Relaxed point defects in ZrB2 (P6/mmm)

Each is one defect in a periodic cell, named by the atoms that it adds and removes. Nearby atoms may have rearranged, and its site needn't be the most stable one. Unless it was free, the lattice is the bulk crystal's, which may come from another functional.

One interstitial He atom (B54HeZr27), relaxed in r2SCAN with the lattice free:
82
Lattice="4.7569 8.2392 0 4.7569 -8.2392 0 0 0 -10.7044" pbc="T T T"
B 1.587 0.912 -9.138
B 4.775 -6.421 -8.937
B 4.757 -4.58 -8.939
B 3.172 -3.665 -8.93
B 6.343 -3.663 -8.937
B 3.172 -1.835 -8.939
B 6.343 -1.834 -8.94
B 1.587 -0.899 -8.937
B 4.76 -0.92 -8.937
B 7.927 -0.92 -8.937
B 4.759 0.913 -8.939
B 7.928 0.913 -8.939
B 3.155 1.818 -8.937
B 6.343 1.827 -8.93
B 3.173 3.659 -8.939
B 6.343 3.659 -8.93
B 4.758 4.574 -8.93
B 4.758 6.404 -8.939
Zr 3.177 -5.499 -7.144
Zr 6.343 -5.389 -7.144
Zr 1.587 -2.744 -7.144
Zr 4.765 -2.745 -7.144
Zr 7.922 -2.745 -7.144
Zr 3.264 -0.056 -7.144
Zr 9.422 -0.056 -7.144
Zr 6.343 -0.012 -7.144
He 1.587 0.912 -7.144
Zr 4.753 2.741 -7.144
B 4.775 -6.421 -5.351
B 3.172 -3.665 -5.357
B 6.343 -3.663 -5.351
B 1.587 -0.899 -5.351
B 4.76 -0.92 -5.351
B 7.927 -0.92 -5.351
B 3.155 1.818 -5.351
B 6.343 1.827 -5.357
B 6.343 3.659 -5.358
B 4.758 4.574 -5.357
B 4.757 -4.58 -5.349
B 3.172 -1.835 -5.349
B 6.343 -1.834 -5.348
B 4.759 0.913 -5.349
B 7.928 0.913 -5.349
B 3.173 3.659 -5.349
B 4.758 6.404 -5.349
B 1.587 0.912 -5.15
Zr 6.343 -5.483 -3.552
Zr 4.758 -2.749 -3.573
Zr 3.183 -0.009 -3.552
Zr 6.343 -0.004 -3.573
Zr 9.504 -0.009 -3.552
Zr 4.76 2.745 -3.574
Zr 7.927 2.745 -3.574
Zr 3.171 5.49 -3.573
Zr 6.343 5.487 -3.574
B 4.756 -6.411 -1.792
B 4.754 -4.577 -1.792
B 3.172 -3.665 -1.792
B 6.343 -3.661 -1.792
B 3.173 -1.839 -1.792
B 6.343 -1.834 -1.792
B 1.587 -0.92 -1.792
B 4.761 -0.921 -1.792
B 7.926 -0.921 -1.792
B 1.587 0.912 -1.792
B 4.763 0.914 -1.792
B 7.924 0.914 -1.792
B 3.174 1.829 -1.792
B 6.343 1.828 -1.792
B 3.176 3.662 -1.792
B 6.343 3.659 -1.792
B 4.758 4.574 -1.792
B 4.757 6.4 -1.792
Zr 6.343 -5.483 -0.031
Zr 4.758 -2.749 -0.01
Zr 3.183 -0.009 -0.031
Zr 6.343 -0.004 -0.01
Zr 9.504 -0.009 -0.031
Zr 4.76 2.745 -0.009
Zr 7.927 2.745 -0.009
Zr 3.171 5.49 -0.01
Zr 6.343 5.487 -0.009
